Relaxed structures from a DFT study of the reaction Mg(C5H5)2(g) → MgC5H5* + C5H5* (dissociative adsorption; MgC5H5 goes to the N atom and C5H5 to the Ga atom) at two top atoms that surface each other across a trough (bare Ga and bare N) on clean GaN(10-10)

They can include metastable forms and reference structures, such as a clean host or a free molecule. Learned potentials proposed many of the starting structures, and made any amorphous part.

A slab (C10Ga48H26MgN48), relaxed in r2SCAN+rVV10 with the first 48 atoms held:
133
Lattice="12.7076 0 0 0 10.3482 0 0 0 25" pbc="T T F"
H 0 4.658 6
H 3.177 4.658 6
H 6.354 4.658 6
H 9.531 4.658 6
H 0 9.832 6
H 3.177 9.832 6
H 6.354 9.832 6
H 9.531 9.832 6
H 0 2.281 6.529
H 3.177 2.281 6.529
H 6.354 2.281 6.529
H 9.531 2.281 6.529
H 0 7.455 6.529
H 3.177 7.455 6.529
H 6.354 7.455 6.529
H 9.531 7.455 6.529
Ga 0 0 7.483
Ga 3.177 0 7.483
Ga 6.354 0 7.483
Ga 9.531 0 7.483
N 0 1.949 7.483
N 3.177 1.949 7.483
N 6.354 1.949 7.483
N 9.531 1.949 7.483
Ga 0 5.174 7.483
Ga 3.177 5.174 7.483
Ga 6.354 5.174 7.483
Ga 9.531 5.174 7.483
N 0 7.123 7.483
N 3.177 7.123 7.483
N 6.354 7.123 7.483
N 9.531 7.123 7.483
Ga 1.589 2.587 8.4
Ga 4.765 2.587 8.4
Ga 7.942 2.587 8.4
Ga 11.119 2.587 8.4
N 1.589 4.536 8.4
N 4.765 4.536 8.4
N 7.942 4.536 8.4
N 11.119 4.536 8.4
Ga 1.589 7.761 8.4
Ga 4.765 7.761 8.4
Ga 7.942 7.761 8.4
Ga 11.119 7.761 8.4
N 1.589 9.71 8.4
N 4.765 9.71 8.4
N 7.942 9.71 8.4
N 11.119 9.71 8.4
N 1.597 1.925 10.23
N 4.759 1.924 10.215
N 7.934 1.928 10.224
N 11.116 1.918 10.225
Ga 1.589 5.13 10.245
Ga 4.759 5.136 10.237
Ga 7.951 5.131 10.234
Ga 11.122 5.138 10.245
N 1.592 7.102 10.224
N 4.765 7.101 10.214
N 7.958 7.092 10.204
N 11.112 7.106 10.228
Ga 4.746 10.318 10.225
Ga 7.959 10.32 10.225
Ga 1.594 10.31 10.263
Ga 11.11 10.3 10.265
Ga 0.002 2.583 11.109
Ga 3.194 2.584 11.145
Ga 6.329 2.6 11.117
Ga 9.525 2.579 11.113
N 6.358 4.527 11.124
Ga 6.377 7.734 11.094
Ga 3.185 7.764 11.107
Ga 9.512 7.759 11.138
Ga 12.706 7.759 11.108
N 6.353 9.678 11.091
N 0 4.521 11.166
N 3.174 4.523 11.154
N 9.536 4.516 11.156
N -0.001 9.696 11.184
N 3.196 9.702 11.209
N 9.505 9.7 11.209
N 6.391 7.098 12.933
Ga 6.367 10.319 12.887
N 3.202 1.912 13.022
N 6.318 1.906 12.975
N 9.515 1.885 13.016
N 12.701 1.904 13.009
Ga 6.347 5.14 13.019
N 0.009 7.081 13.003
N 3.189 7.098 13.001
N 9.516 7.099 13.002
Ga 0.007 5.129 13.091
Ga 3.202 5.128 13.067
Ga 9.529 5.141 13.062
Ga 3.207 10.326 13.144
Ga 9.475 10.285 13.148
Ga 12.699 10.307 13.113
Ga 1.599 2.72 13.629
Ga 7.911 2.714 13.613
Ga 11.105 2.726 13.634
Ga 1.596 7.906 13.635
Ga 4.81 7.851 13.62
Ga 11.115 7.887 13.63
N 7.935 4.506 13.844
N 4.788 4.557 13.848
Ga 4.768 2.699 13.89
N 1.604 4.515 13.886
N 11.113 4.52 13.888
Ga 7.936 7.785 13.901
N 1.601 9.696 13.925
N 11.096 9.679 13.921
N 4.862 9.681 13.964
N 7.821 9.7 13.987
Mg 6.334 9.896 15.528
H 8.503 6.052 15.577
H 5.855 6.076 15.675
H 3.882 3.36 15.936
C 7.928 6.925 15.874
H 6.552 3.503 16.02
C 4.542 2.507 16.071
C 6.503 6.845 16.085
C 5.954 2.645 16.304
H 3.112 0.926 16.744
C 4.125 1.3 16.705
C 8.41 7.98 16.718
H 9.443 8.284 16.816
C 6.39 1.524 17.007
C 6.135 7.863 16.955
C 5.235 0.708 17.289
H 5.136 8.025 17.338
H 7.392 1.376 17.391
C 7.328 8.569 17.352
H 5.213 10.188 17.93
H 7.384 9.363 18.084

A slab (C10Ga48H26MgN48), relaxed in r2SCAN+rVV10 with the first 48 atoms held:
133
Lattice="12.7076 0 0 0 10.3482 0 0 0 25" pbc="T T F"
H 0 4.658 6
H 3.177 4.658 6
H 6.354 4.658 6
H 9.531 4.658 6
H 0 9.832 6
H 3.177 9.832 6
H 6.354 9.832 6
H 9.531 9.832 6
H 0 2.281 6.529
H 3.177 2.281 6.529
H 6.354 2.281 6.529
H 9.531 2.281 6.529
H 0 7.455 6.529
H 3.177 7.455 6.529
H 6.354 7.455 6.529
H 9.531 7.455 6.529
Ga 0 0 7.483
Ga 3.177 0 7.483
Ga 6.354 0 7.483
Ga 9.531 0 7.483
N 0 1.949 7.483
N 3.177 1.949 7.483
N 6.354 1.949 7.483
N 9.531 1.949 7.483
Ga 0 5.174 7.483
Ga 3.177 5.174 7.483
Ga 6.354 5.174 7.483
Ga 9.531 5.174 7.483
N 0 7.123 7.483
N 3.177 7.123 7.483
N 6.354 7.123 7.483
N 9.531 7.123 7.483
Ga 1.589 2.587 8.4
Ga 4.765 2.587 8.4
Ga 7.942 2.587 8.4
Ga 11.119 2.587 8.4
N 1.589 4.536 8.4
N 4.765 4.536 8.4
N 7.942 4.536 8.4
N 11.119 4.536 8.4
Ga 1.589 7.761 8.4
Ga 4.765 7.761 8.4
Ga 7.942 7.761 8.4
Ga 11.119 7.761 8.4
N 1.589 9.71 8.4
N 4.765 9.71 8.4
N 7.942 9.71 8.4
N 11.119 9.71 8.4
N 1.59 1.93 10.218
N 4.77 1.922 10.212
N 7.93 1.924 10.231
N 11.123 1.922 10.229
Ga 1.585 5.135 10.237
Ga 4.775 5.13 10.238
Ga 7.939 5.132 10.246
Ga 11.117 5.132 10.247
N 1.583 7.099 10.212
N 4.778 7.093 10.206
N 7.935 7.103 10.227
N 11.122 7.103 10.226
Ga 1.573 10.324 10.223
Ga 4.785 10.318 10.223
Ga 7.934 10.309 10.261
Ga 11.123 10.306 10.264
Ga 0.009 2.585 11.116
Ga 3.197 2.603 11.11
Ga 9.523 2.583 11.111
N 3.175 4.53 11.13
Ga 3.194 7.732 11.09
Ga 0.007 7.763 11.106
Ga 6.337 7.756 11.137
Ga 9.525 7.759 11.108
N 3.173 9.675 11.088
Ga 6.33 2.578 11.158
N -0.001 4.523 11.165
N 6.357 4.516 11.155
N 9.531 4.522 11.165
N 0.023 9.703 11.211
N 6.335 9.697 11.197
N 9.531 9.696 11.184
N 3.185 1.922 12.941
N 3.187 7.084 12.927
Ga 3.193 10.34 12.877
N 0.023 1.907 13.029
N 6.315 1.903 13.035
N 9.531 1.905 13.01
Ga 3.198 5.13 13.035
N 0.01 7.1 13.007
N 6.341 7.084 13.006
N 9.534 7.082 13.003
Ga 0.006 5.139 13.081
Ga 6.334 5.116 13.068
Ga 9.523 5.128 13.089
Ga 0.037 10.314 13.142
Ga 6.31 10.305 13.118
Ga 9.524 10.309 13.112
Ga 7.917 2.714 13.633
Ga 11.124 2.73 13.635
Ga 1.628 2.756 13.634
Ga 1.627 7.863 13.621
Ga 7.93 7.891 13.631
Ga 11.118 7.905 13.636
Ga 4.751 7.765 13.847
Ga 4.732 2.684 13.936
N 4.755 4.53 13.862
N 7.933 4.51 13.887
N 11.124 4.523 13.89
N 1.602 4.551 13.881
N 4.663 9.663 13.919
N 7.919 9.684 13.918
N 11.137 9.696 13.923
N 1.698 9.69 13.987
H 2.303 1.286 15.466
Mg 3.297 9.768 15.493
H 5.158 0.947 15.592
H 5.023 6.101 15.575
H 2.424 6.323 15.82
C 4.537 1.808 15.852
C 4.548 7.024 15.918
C 3.083 1.699 16.112
C 3.133 7.062 16.185
C 5.146 8.037 16.734
H 6.201 8.272 16.775
C 5.019 2.696 16.877
H 6.065 2.927 17.03
C 2.771 2.581 17.134
C 2.883 8.09 17.094
C 4.143 8.705 17.431
H 1.768 2.826 17.457
H 1.921 8.34 17.525
C 3.961 3.187 17.608
H 4.283 9.512 18.138
H 4.017 3.924 18.396
